Relaxed structures: I4/mmm In(001) on P42/mnm IrO2(110)

2 cells of In(001) on 1 of IrO2(110), with [100] along [001]; the film is strained by −4.4% and −4.5% in the plane and +8.8% along its normal. The learned potential PET-MAD placed the film on the substrate, for up to three pairs of terminations. DFT then relaxed up to 6 Å on each side of the interface, with the rest of the substrate held and the rest of the film rigid, and the same atoms of each slab alone.

The strained slab of I4/mmm In(001) alone (In10), relaxed in r2SCAN+rVV10:
10
Lattice="3.1588 0 0 0 6.3217 0 0 0 24" pbc="T T F"
In 0.009 3.134 6.957
In 0.016 6.295 6.959
In 1.581 1.557 9.516
In 1.588 4.717 9.515
In 3.15 0.012 11.991
In 3.15 3.173 11.991
In 1.569 1.585 14.525
In 1.569 4.745 14.525
In 3.148 0.008 17.048
In 3.148 3.169 17.048
